Relaxed structures from a DFT study of an O vacancy holding one H in amorphous InGaZnO4 of low density (5.24 g/cm³)

They can include metastable forms and reference structures, such as a clean host or a free molecule. Learned potentials proposed many of the starting structures, and made any amorphous part.

A periodic cell (Ga24HIn24O95Zn24, charge -1), relaxed in HSE06:
168
Lattice="13.1051 0 0 0 13.1051 0 0 0 13.1051" pbc="T T T"
Zn 5.008 1.906 0.102
Zn 10.645 4.553 0.064
Ga 9.649 7.636 0.128
O 5.749 12.63 0.066
O 0.289 10.428 0.204
O 5.195 4.03 0.324
O 11.354 8.221 0.349
O 1.283 5.363 0.406
O 9.28 5.884 0.52
O 5.658 9.447 0.529
Ga 4.691 11.079 0.538
In 2.466 7.112 0.598
Zn 7.58 10.105 0.558
O 3.238 1.307 0.697
Zn 12.442 12.023 0.662
O 2.881 11.332 0.851
O 10.803 13.044 0.977
O 0.284 2.489 1.229
O 6.558 6.563 1.205
O 8.703 8.704 1.302
O 8.103 11.825 1.35
O 10.188 3.221 1.536
O 6.382 1.989 1.577
O 11.97 5.464 1.637
In 1.565 0.702 1.711
Ga 0.449 4.343 1.831
Ga 8.088 5.941 1.917
Zn 5.488 8.016 1.852
O 1.219 8.264 1.91
Ga 5.639 3.689 2.05
In 12.482 7.478 1.959
Zn 1.437 10.297 1.978
Zn 11.677 1.984 2.15
In 6.494 13.01 2.171
O 3.742 7.122 2.281
Ga 9.556 12.587 2.293
In 8.435 2.601 2.427
O 5.122 11.429 2.453
O 0.294 12.084 2.48
O 7.297 4.348 2.582
Zn 9.864 9.185 2.72
O 8.294 0.695 3.099
In 10.763 4.69 3.246
O 4.378 3.829 3.328
O 1.331 5.17 3.275
O 9.162 6.157 3.393
O 10.159 11.14 3.383
O 10.966 0.775 3.476
O 12.485 3.461 3.45
Zn 3.249 5.473 3.457
O 11.355 8.238 3.499
O 2.449 0.624 3.553
O 2.567 10.253 3.606
O 5.638 8.625 3.792
In 3.41 8.445 3.937
In 3.674 12.088 3.885
O 5.337 0.542 4.004
Zn 5.946 10.481 4.065
In 12.173 12.301 4.121
O 9.318 3.415 4.219
O 7.41 11.635 4.349
O 8.782 8.868 4.51
Ga 0.389 4.41 4.748
Zn 8.099 4.888 4.711
In 4.551 2.358 4.837
Ga 8.939 10.729 4.766
Zn 10.422 1.901 4.987
O 11.684 5.57 4.985
O 3.394 6.722 4.996
Zn 7.055 7.917 4.956
Ga 1.706 1.312 5.108
O 1.859 3.123 5.141
In 10.356 7.348 5.115
In 7.163 0.465 5.277
O 6.659 6.015 5.384
O 4.518 10.953 5.44
O 0.309 0.291 5.522
O 6.51 2.434 5.681
H 11.606 2.747 5.828
O 11.479 11.792 5.947
Zn 4.752 5.884 6.02
O 3.266 1.002 6.083
O 9.069 0.977 6.105
O 9.293 5.87 6.197
O 4.222 3.953 6.305
O 0.531 4.64 6.598
O 8.952 10.963 6.557
In 10.957 4.474 6.738
Ga 2.371 3.968 6.876
O 7.363 8.329 6.967
O 10.505 8.491 7.04
Zn 9.943 12.575 6.976
O 6.314 12.672 7.031
Ga 4.875 11.508 7.117
Ga 12.772 12.579 7.144
Zn 5.782 3.27 7.304
In 7.585 6.199 7.381
Ga 8.852 9.352 7.414
In 8.918 2.713 7.602
O 0.146 10.893 7.842
Ga 2.74 0.844 7.859
O 2.627 5.509 7.894
O 5.38 6.537 7.863
In 12.221 9.2 8.05
O 7.276 4.227 8.129
Zn 0.538 5.858 8.165
Zn 5.582 8.394 8.24
O 11.279 0.09 8.261
O 1.06 0.185 8.266
O 2.317 2.653 8.296
O 3.8 12.489 8.31
O 0.532 7.774 8.384
O 5.244 10.23 8.395
O 11.489 5.523 8.483
Ga 6.339 0.455 8.609
O 5.173 1.89 8.586
O 8.008 1.17 8.778
Ga 3.979 5.905 9.012
O 12.413 2.789 9.093
O 8.487 10.02 9.076
O 8.508 6.679 9.249
Zn 1.129 11.649 9.364
Ga 11.406 1.343 9.565
Ga 1.046 3.133 9.573
In 10.557 6.915 9.713
O 3.581 7.542 9.806
Zn 6.703 10.442 9.769
O 9.904 2.562 9.892
O 4.829 4.545 9.934
O 11.181 8.889 9.911
Zn 11.223 4.086 10.026
Zn 6.923 4.663 9.999
O 0.932 4.927 9.976
Zn 4.219 11.84 10.119
O 6.185 12.443 10.122
Ga 5.1 2.757 10.215
In 1.613 8.053 10.156
O 6.25 8.495 10.28
Ga 8.334 1.819 10.495
O 0.85 10.026 10.49
Ga 7.608 7.367 10.708
In 9.515 10.068 10.801
O 2.385 12.304 10.783
O 6.904 2.887 10.856
O 1.242 2.301 11.196
O 11.664 0.86 11.307
O 10.962 5.612 11.256
O 4.415 1.607 11.378
O 6.944 5.867 11.492
O 0.164 7.423 11.477
O 9.065 8.107 11.549
In 4.57 8.519 11.577
O 4.332 10.614 11.627
O 8.495 0.455 11.713
O 7.681 10.726 11.712
In 0.047 5.394 11.793
In 2.539 0.898 11.913
In 12.344 9.304 11.878
O 10.919 10.991 11.879
Ga 7.026 12.444 11.864
In 2.077 10.68 12.15
O 12.06 3.582 12.209
O 2.531 8.609 12.212
Zn 10.306 12.877 12.202
Ga 12.879 1.921 12.338
O 4.313 6.749 12.613
Ga 5.724 5.672 12.869
O 0.62 0.302 12.98

A periodic cell (Ga24HIn24O95Zn24, charge +1), relaxed in r2SCAN:
168
Lattice="13.1051 0 0 0 13.1051 0 0 0 13.1051" pbc="T T T"
O 5.72 12.639 0.034
Zn 5.012 1.897 0.064
Zn 10.697 4.571 0.188
Ga 9.657 7.624 0.17
O 0.277 10.474 0.205
O 5.185 4.063 0.272
O 11.417 8.107 0.316
O 1.267 5.467 0.392
O 5.679 9.454 0.53
Zn 7.574 10.151 0.534
Ga 4.693 11.059 0.54
O 9.291 5.882 0.616
In 2.534 7.146 0.617
O 3.212 1.385 0.728
Zn 12.467 12.082 0.674
O 2.882 11.307 0.829
O 10.83 0.063 0.936
O 6.613 6.6 1.214
O 8.731 8.783 1.248
O 8.151 11.905 1.255
O 6.349 2.005 1.544
O 10.195 3.202 1.578
Ga 0.433 4.316 1.644
In 1.549 0.831 1.835
O 11.944 5.375 1.838
Zn 5.497 8.021 1.847
Zn 11.56 1.794 1.934
O 1.25 8.267 1.917
Ga 5.551 3.706 2.006
Ga 8.096 5.982 2.043
In 12.513 7.425 2.01
Zn 1.43 10.31 1.979
O 0.261 2.51 2.1
In 6.493 12.996 2.153
In 8.365 2.624 2.315
O 3.765 7.051 2.307
Ga 9.566 12.646 2.291
O 5.13 11.411 2.444
O 0.326 12.116 2.479
O 7.197 4.37 2.629
Zn 9.917 9.292 2.613
O 8.266 0.734 3.093
O 4.305 3.821 3.304
O 1.202 4.992 3.269
O 10.154 11.172 3.347
O 10.921 0.691 3.423
In 10.673 4.692 3.442
O 11.42 8.436 3.418
Zn 3.135 5.428 3.453
O 9.175 6.249 3.486
O 2.531 0.651 3.626
O 2.566 10.238 3.593
O 5.648 8.563 3.804
In 3.397 8.413 3.944
In 3.689 12.052 3.89
O 5.355 0.558 4.012
Zn 5.964 10.42 4.061
In 12.162 12.242 4.113
O 9.147 3.392 4.218
O 7.384 11.655 4.239
O 8.76 8.901 4.431
O 11.896 3.279 4.645
Zn 7.462 4.265 4.723
Ga 8.901 10.745 4.707
Zn 10.373 1.916 4.806
In 4.478 2.332 4.799
Ga 0.4 4.255 4.782
Zn 7.122 7.825 4.894
O 11.684 5.833 4.974
O 3.336 6.655 4.99
In 10.382 7.506 4.995
In 7.192 0.5 5.206
Ga 1.707 1.266 5.168
O 1.897 3.103 5.209
O 6.718 5.913 5.412
O 4.541 10.903 5.431
O 0.233 0.341 5.521
O 6.568 2.605 5.517
O 9.118 1.026 6.049
Zn 4.76 5.888 5.969
O 11.488 11.721 5.956
O 3.28 0.979 6.126
O 4.271 3.937 6.295
O 9.501 6.146 6.528
O 8.851 11.026 6.5
In 11.267 4.49 6.654
O 0.423 4.592 6.656
Ga 2.438 3.947 6.89
O 7.381 8.314 6.917
O 10.501 8.625 6.943
Zn 9.94 12.559 6.91
O 6.275 12.746 6.947
Ga 4.882 11.516 7.095
Ga 12.786 12.571 7.134
Zn 5.828 3.263 7.287
H 9.987 6.543 7.275
In 7.56 6.195 7.412
Ga 8.836 9.406 7.374
In 9.069 2.717 7.504
O 2.62 5.522 7.831
O 5.385 6.556 7.806
O 0.207 10.922 7.844
Ga 2.767 0.835 7.903
O 7.422 4.146 8.045
In 12.203 9.252 7.989
Zn 0.582 5.925 8.133
Zn 5.642 8.422 8.15
O 11.265 0.106 8.186
O 1.046 0.243 8.283
O 2.386 2.666 8.307
O 0.559 7.832 8.267
O 3.792 12.455 8.326
O 5.286 10.239 8.364
O 5.19 1.887 8.537
O 11.475 5.676 8.511
Ga 6.365 0.449 8.569
O 8.048 1.157 8.668
O 12.419 2.833 9.044
Ga 3.99 5.916 8.956
O 8.462 10.046 9.043
O 8.604 6.584 9.278
Zn 1.145 11.678 9.37
Ga 11.398 1.37 9.452
Ga 1.068 3.151 9.507
O 9.885 2.605 9.703
Zn 11.135 4.159 9.75
O 4.923 4.554 9.792
O 3.537 7.52 9.763
Zn 6.686 10.438 9.771
O 0.974 4.939 9.94
O 11.166 9.013 9.873
Zn 7.026 4.651 9.959
In 10.737 6.964 10.037
In 1.541 8.056 10.097
Zn 4.214 11.851 10.132
O 6.175 12.471 10.102
Ga 5.11 2.768 10.171
O 6.287 8.458 10.23
Ga 8.338 1.808 10.386
O 0.818 10.045 10.492
Ga 7.662 7.342 10.671
O 6.922 2.876 10.794
In 9.502 10.097 10.774
O 2.364 12.33 10.814
O 1.206 2.274 11.106
O 11.55 0.949 11.227
O 12.945 7.359 11.162
O 11.004 5.29 11.347
O 4.381 1.656 11.356
O 6.991 5.846 11.477
O 9.183 8.035 11.514
In 4.546 8.477 11.47
O 8.502 0.477 11.647
O 4.3 10.562 11.585
O 7.654 10.73 11.679
In 0.078 5.354 11.755
Ga 7.024 12.468 11.843
In 12.318 9.347 11.882
O 10.871 11.015 11.945
In 2.518 0.919 11.955
O 2.414 8.516 12.121
In 2.086 10.64 12.131
Ga 12.815 1.913 12.158
Zn 10.263 12.876 12.187
O 4.369 6.788 12.626
O 12.454 3.581 12.85
Ga 5.795 5.704 12.873
O 0.532 0.518 13.088

A periodic cell (Ga24HIn24O95Zn24, charge +1), relaxed in HSE06:
168
Lattice="13.1051 0 0 0 13.1051 0 0 0 13.1051" pbc="T T T"
O 5.738 12.627 0.023
Zn 4.98 1.958 0.068
Zn 10.693 4.566 0.179
Ga 9.64 7.627 0.164
O 0.283 10.483 0.186
O 5.158 4.079 0.309
O 11.39 8.116 0.31
O 1.286 5.443 0.402
O 5.682 9.467 0.54
Zn 7.574 10.16 0.531
Ga 4.701 11.066 0.529
O 9.287 5.884 0.608
In 2.51 7.158 0.614
O 3.199 1.375 0.713
Zn 12.489 12.093 0.676
O 2.894 11.289 0.821
O 10.825 0.046 0.929
O 6.6 6.585 1.244
O 8.728 8.785 1.244
O 8.139 11.91 1.265
O 6.345 2.018 1.54
O 10.18 3.203 1.566
Ga 0.453 4.344 1.682
In 1.544 0.859 1.827
O 11.955 5.381 1.85
Zn 5.486 8.024 1.843
Zn 11.549 1.806 1.92
O 1.205 8.262 1.876
Ga 5.556 3.708 2.03
Ga 8.1 5.972 2.036
In 12.479 7.441 1.992
Zn 1.441 10.3 1.968
O 0.257 2.53 2.056
In 6.49 13.018 2.131
In 8.369 2.628 2.315
O 3.733 7.09 2.312
Ga 9.56 12.645 2.282
O 5.133 11.444 2.44
O 0.331 12.135 2.478
O 7.206 4.363 2.627
Zn 9.9 9.295 2.624
O 8.262 0.743 3.071
O 4.313 3.828 3.326
O 1.21 4.982 3.306
O 10.145 11.177 3.341
O 10.918 0.702 3.41
In 10.678 4.705 3.448
O 11.401 8.418 3.415
Zn 3.136 5.453 3.463
O 9.18 6.249 3.469
O 2.524 0.644 3.611
O 2.581 10.23 3.59
O 5.653 8.59 3.808
In 3.683 12.056 3.868
O 5.362 0.573 4.006
In 3.428 8.432 3.962
Zn 5.964 10.457 4.052
In 12.168 12.274 4.096
O 9.153 3.405 4.201
O 7.402 11.665 4.263
O 8.767 8.908 4.452
O 11.898 3.292 4.619
Zn 7.467 4.269 4.719
Ga 8.917 10.754 4.718
Zn 10.365 1.927 4.795
In 4.499 2.332 4.803
Ga 0.397 4.242 4.807
Zn 7.116 7.836 4.9
O 11.65 5.835 4.995
O 3.357 6.683 4.996
In 10.375 7.508 4.998
In 7.19 0.507 5.195
Ga 1.717 1.255 5.16
O 1.876 3.09 5.24
O 6.713 5.916 5.411
O 4.536 10.941 5.42
O 0.259 0.314 5.516
O 6.57 2.607 5.506
O 11.473 11.754 5.915
O 9.104 1.044 6.043
Zn 4.754 5.878 5.981
O 3.285 0.988 6.119
O 4.275 3.922 6.296
O 9.472 6.163 6.527
O 8.874 11.015 6.51
In 11.254 4.5 6.659
O 0.394 4.593 6.668
Ga 2.454 3.911 6.902
O 7.386 8.307 6.925
Zn 9.934 12.577 6.899
O 6.29 12.758 6.942
O 10.51 8.608 6.957
Ga 4.896 11.531 7.085
Ga 12.769 12.543 7.118
Zn 5.843 3.254 7.285
H 9.975 6.553 7.26
In 7.543 6.187 7.401
Ga 8.845 9.396 7.369
In 9.081 2.722 7.51
O 2.63 5.481 7.843
O 5.379 6.56 7.808
Ga 2.749 0.806 7.885
O 0.124 10.894 7.864
O 7.437 4.145 8.028
In 12.204 9.187 8.03
Zn 0.601 5.913 8.138
Zn 5.65 8.428 8.149
O 11.266 0.115 8.168
O 1.05 0.187 8.255
O 2.373 2.631 8.307
O 0.582 7.813 8.304
O 5.307 10.25 8.343
O 3.808 12.462 8.316
O 5.228 1.889 8.546
O 11.421 5.676 8.508
Ga 6.39 0.45 8.566
O 8.067 1.165 8.67
Ga 3.998 5.909 8.961
O 8.481 10.004 9.05
O 12.428 2.815 9.05
O 8.522 6.543 9.306
Ga 11.397 1.363 9.444
Zn 1.116 11.653 9.37
Ga 1.072 3.141 9.511
O 9.898 2.604 9.708
Zn 11.173 4.152 9.76
O 4.94 4.548 9.78
O 3.537 7.493 9.789
Zn 6.704 10.441 9.762
O 0.946 4.92 9.944
O 11.17 8.916 9.905
Zn 7.043 4.659 9.964
In 10.609 6.918 10.008
In 1.565 8.052 10.127
Zn 4.219 11.856 10.125
O 6.193 12.47 10.093
Ga 5.137 2.768 10.17
O 6.262 8.471 10.238
Ga 8.355 1.808 10.389
O 0.833 10.031 10.496
Ga 7.605 7.343 10.697
O 6.946 2.883 10.791
In 9.512 10.061 10.773
O 2.366 12.33 10.815
O 1.215 2.261 11.101
O 11.566 0.928 11.21
O 11.014 5.327 11.329
O 13.075 7.371 11.281
O 4.373 1.689 11.358
O 6.953 5.85 11.502
O 9.138 8.022 11.514
In 4.54 8.487 11.484
O 8.511 0.471 11.638
O 4.312 10.568 11.576
O 7.68 10.732 11.671
In 0.085 5.358 11.766
Ga 7.037 12.463 11.833
In 2.524 0.918 11.944
In 12.337 9.322 11.891
O 10.888 10.993 11.892
Ga 12.817 1.912 12.138
O 2.459 8.548 12.142
In 2.094 10.647 12.128
Zn 10.28 12.856 12.173
O 4.366 6.814 12.658
O 12.416 3.582 12.783
Ga 5.771 5.711 12.899
O 0.533 0.536 13.088

A periodic cell (Ga24HIn24O95Zn24, charge +1), relaxed in r2SCAN:
168
Lattice="13.1051 0 0 0 13.1051 0 0 0 13.1051" pbc="T T T"
O 5.735 12.656 0.048
Zn 5 1.93 0.087
Zn 10.707 4.554 0.173
Ga 9.664 7.633 0.157
O 0.295 10.466 0.196
O 5.15 4.046 0.316
O 1.326 5.383 0.411
O 11.397 8.149 0.375
O 9.303 5.872 0.526
O 5.644 9.452 0.52
Zn 7.561 10.146 0.547
Ga 4.68 11.091 0.531
In 2.512 7.132 0.615
Zn 12.435 12.061 0.621
O 3.214 1.37 0.748
O 2.87 11.368 0.821
O 10.809 0.08 0.933
O 6.587 6.616 1.155
O 8.69 8.739 1.26
O 8.141 11.885 1.3
O 6.332 2.008 1.584
O 10.178 3.236 1.679
Ga 0.517 4.355 1.75
In 1.531 0.819 1.818
O 11.992 5.376 1.788
Ga 8.083 5.943 1.902
Zn 5.482 8.015 1.858
O 1.242 8.256 1.937
Zn 1.442 10.309 1.949
Zn 11.56 1.799 1.952
O 0.269 2.534 1.995
Ga 5.547 3.722 2.056
In 12.497 7.437 2.054
In 6.479 13.001 2.16
O 3.753 7.044 2.313
Ga 9.568 12.648 2.3
In 8.319 2.62 2.353
O 5.096 11.429 2.438
O 0.31 12.059 2.434
O 7.218 4.388 2.57
Zn 9.88 9.233 2.626
O 8.271 0.728 3.114
O 10.153 11.137 3.333
O 10.982 0.643 3.421
O 4.297 3.8 3.353
In 10.769 4.622 3.386
O 1.201 5.063 3.355
O 9.171 6.095 3.384
Zn 3.153 5.426 3.515
O 11.362 8.387 3.473
O 2.541 10.262 3.591
O 2.35 0.617 3.679
O 5.591 8.623 3.787
In 3.354 8.423 3.929
In 3.646 12.099 3.899
O 5.322 0.523 4.008
Zn 5.91 10.477 4.045
In 12.155 12.098 4.028
O 9.047 3.415 4.287
O 7.391 11.64 4.26
O 8.736 8.874 4.444
O 11.99 3.279 4.505
Zn 8.004 5.025 4.699
Ga 8.904 10.714 4.698
In 4.601 2.324 4.859
H 9.078 2.661 4.911
Ga 0.328 4.449 4.916
O 11.721 5.82 4.914
O 3.316 6.688 5.021
Zn 7.011 8 4.986
Zn 11.211 1.617 5.103
In 10.343 7.466 5.083
In 7.252 0.455 5.227
Ga 1.61 1.418 5.18
O 1.84 3.251 5.318
O 6.624 6.108 5.409
O 4.512 10.936 5.435
O 13.093 0.665 5.549
O 6.606 2.4 5.659
O 11.546 11.737 5.908
O 9.356 1.158 5.952
Zn 4.747 5.929 6.011
O 3.204 1.059 6.096
O 9.304 5.931 6.168
O 4.364 3.945 6.324
O 8.924 11.044 6.482
In 11.092 4.715 6.747
O 0.21 4.656 6.761
Ga 2.571 3.913 6.94
Zn 9.954 12.598 6.872
O 7.381 8.396 6.981
O 10.497 8.6 6.996
O 6.362 12.662 6.971
Ga 4.913 11.495 7.1
Ga 12.777 12.596 7.121
Zn 5.939 3.263 7.296
In 7.639 6.264 7.404
Ga 8.863 9.445 7.413
In 9.11 2.753 7.531
O 2.633 5.503 7.839
Ga 2.789 0.838 7.886
O 5.411 6.55 7.86
O 0.13 10.93 7.865
O 11.267 0.148 8.142
O 7.46 4.206 8.072
In 12.216 9.204 8.058
O 1.077 0.207 8.205
Zn 0.576 5.913 8.192
Zn 5.582 8.406 8.243
O 0.59 7.818 8.339
O 3.839 12.485 8.3
O 2.418 2.653 8.356
O 5.269 10.239 8.4
Ga 6.396 0.454 8.55
O 5.219 1.884 8.532
O 8.087 1.169 8.64
O 11.447 5.692 8.6
Ga 4.001 5.912 8.989
O 12.439 2.826 9.12
O 8.517 10.139 9.065
O 8.539 6.645 9.301
Zn 1.135 11.667 9.354
Ga 11.395 1.37 9.456
Ga 1.092 3.163 9.542
O 9.906 2.608 9.75
Zn 11.186 4.16 9.842
O 4.893 4.534 9.836
O 3.591 7.539 9.782
Zn 6.716 10.466 9.763
Zn 6.994 4.657 9.948
O 1 4.946 9.98
In 10.575 6.961 9.984
O 11.186 8.964 9.951
Zn 4.229 11.87 10.112
O 6.203 12.484 10.094
Ga 5.11 2.744 10.17
In 1.607 8.055 10.155
O 6.282 8.514 10.282
Ga 8.344 1.811 10.381
O 0.841 10.041 10.486
Ga 7.603 7.353 10.725
O 6.924 2.872 10.785
In 9.519 10.109 10.82
O 2.363 12.352 10.77
O 1.232 2.263 11.129
O 11.586 0.843 11.192
O 4.401 1.638 11.374
O 11.008 5.394 11.356
O 0.042 7.379 11.361
O 6.95 5.831 11.48
O 9.134 8.061 11.53
O 8.502 0.485 11.648
In 4.579 8.529 11.56
O 4.319 10.63 11.6
O 7.666 10.746 11.708
In 0.078 5.345 11.795
Ga 7.02 12.481 11.843
In 12.35 9.306 11.906
In 2.537 0.906 11.967
O 10.894 11.005 12
Ga 12.809 1.871 12.124
In 2.089 10.684 12.118
O 2.495 8.59 12.184
Zn 10.251 12.871 12.183
O 4.321 6.759 12.599
O 12.315 3.53 12.695
Ga 5.733 5.676 12.859
O 0.527 0.486 13.077

A periodic cell (Ga24HIn24O95Zn24, charge +1), relaxed in HSE06:
168
Lattice="13.1051 0 0 0 13.1051 0 0 0 13.1051" pbc="T T T"
O 5.749 12.636 0.035
Zn 4.967 1.988 0.091
Zn 10.705 4.554 0.168
Ga 9.65 7.639 0.151
O 0.295 10.478 0.174
O 5.127 4.067 0.347
O 1.331 5.383 0.422
O 11.378 8.156 0.36
O 9.297 5.879 0.52
O 5.65 9.461 0.526
Zn 7.56 10.153 0.542
Ga 4.687 11.088 0.521
In 2.492 7.149 0.616
Zn 12.46 12.077 0.632
O 3.204 1.353 0.738
O 2.881 11.335 0.809
O 10.806 0.065 0.932
O 6.574 6.603 1.183
O 8.692 8.746 1.254
O 8.129 11.889 1.31
O 6.328 2.019 1.579
O 10.166 3.245 1.681
In 1.528 0.854 1.82
Ga 0.523 4.375 1.773
O 11.997 5.387 1.792
Ga 8.083 5.93 1.893
Zn 5.473 8.021 1.856
O 1.2 8.258 1.898
Zn 1.451 10.304 1.945
Zn 11.551 1.813 1.954
O 0.266 2.552 1.969
In 12.469 7.451 2.031
Ga 5.553 3.725 2.075
In 6.472 13.02 2.135
O 3.724 7.085 2.321
Ga 9.56 12.646 2.294
In 8.321 2.622 2.366
O 5.095 11.457 2.432
O 0.32 12.07 2.443
O 7.225 4.378 2.563
Zn 9.866 9.239 2.634
O 8.263 0.733 3.095
O 10.15 11.145 3.333
O 10.979 0.649 3.414
O 4.306 3.807 3.37
In 10.768 4.633 3.38
O 1.203 5.049 3.384
O 9.168 6.088 3.368
Zn 3.146 5.451 3.524
O 11.35 8.375 3.462
O 2.558 10.257 3.593
O 2.345 0.622 3.676
O 5.604 8.647 3.793
In 3.642 12.106 3.881
O 5.322 0.527 3.994
In 3.392 8.444 3.953
Zn 5.909 10.511 4.033
In 12.153 12.121 4.014
O 9.048 3.416 4.29
O 7.409 11.645 4.283
O 11.992 3.284 4.465
O 8.75 8.882 4.458
Zn 8.029 5.045 4.702
Ga 8.919 10.721 4.709
In 4.622 2.317 4.851
H 9.074 2.667 4.914
Ga 0.307 4.446 4.937
O 11.684 5.821 4.905
O 3.342 6.715 5.027
Zn 7.021 8.001 4.986
Zn 11.217 1.631 5.095
In 10.355 7.478 5.087
In 7.25 0.452 5.216
Ga 1.608 1.424 5.18
O 1.805 3.254 5.372
O 6.632 6.111 5.413
O 4.509 10.972 5.426
O 13.098 0.665 5.543
O 6.604 2.38 5.647
O 9.35 1.166 5.948
O 11.55 11.751 5.881
Zn 4.756 5.923 6.013
O 3.204 1.088 6.093
O 9.296 5.962 6.168
O 4.389 3.93 6.317
O 8.95 11.034 6.491
O 0.121 4.686 6.758
In 11.057 4.742 6.755
Zn 9.958 12.611 6.864
Ga 2.629 3.862 6.956
O 7.393 8.386 6.987
O 10.511 8.597 6.995
O 6.376 12.665 6.968
Ga 4.927 11.504 7.092
Ga 12.766 12.576 7.112
Zn 5.966 3.243 7.292
In 7.632 6.258 7.402
Ga 8.876 9.436 7.408
In 9.127 2.753 7.533
O 2.635 5.452 7.844
Ga 2.78 0.813 7.871
O 5.401 6.553 7.859
O 0.066 10.91 7.886
O 11.274 0.159 8.134
O 7.472 4.208 8.061
In 12.215 9.161 8.086
O 1.088 0.154 8.173
Zn 0.591 5.895 8.185
Zn 5.606 8.41 8.233
O 3.853 12.489 8.29
O 2.418 2.62 8.367
O 0.595 7.799 8.366
O 5.284 10.243 8.381
Ga 6.416 0.449 8.547
O 5.251 1.881 8.539
O 8.098 1.179 8.641
O 11.392 5.69 8.611
Ga 4 5.905 8.985
O 12.453 2.814 9.136
O 8.527 10.104 9.067
O 8.49 6.618 9.318
Zn 1.115 11.643 9.354
Ga 11.399 1.367 9.456
Ga 1.1 3.157 9.553
O 9.917 2.601 9.755
Zn 11.205 4.155 9.849
O 4.898 4.524 9.819
O 3.571 7.506 9.803
Zn 6.726 10.462 9.759
Zn 6.996 4.66 9.951
O 0.982 4.934 9.99
In 10.516 6.933 9.989
O 11.186 8.905 9.967
Zn 4.232 11.865 10.104
O 6.213 12.48 10.086
Ga 5.127 2.74 10.167
In 1.607 8.045 10.174
O 6.262 8.514 10.285
Ga 8.354 1.812 10.381
O 0.849 10.023 10.49
Ga 7.569 7.351 10.737
O 6.938 2.874 10.782
In 9.523 10.08 10.813
O 2.363 12.344 10.775
O 1.244 2.25 11.13
O 11.601 0.837 11.187
O 4.389 1.667 11.378
O 11.022 5.41 11.359
O 0.102 7.382 11.433
O 6.917 5.837 11.494
O 9.105 8.051 11.527
O 8.508 0.478 11.636
In 4.564 8.526 11.554
O 4.322 10.618 11.585
O 7.686 10.746 11.699
In 0.084 5.348 11.806
Ga 7.03 12.474 11.832
In 12.357 9.299 11.909
In 2.542 0.897 11.96
O 10.898 10.991 11.951
Ga 12.818 1.873 12.115
In 2.093 10.677 12.114
O 2.51 8.599 12.189
Zn 10.265 12.859 12.174
O 4.318 6.786 12.631
O 12.304 3.531 12.655
Ga 5.715 5.688 12.88
O 0.533 0.505 13.087
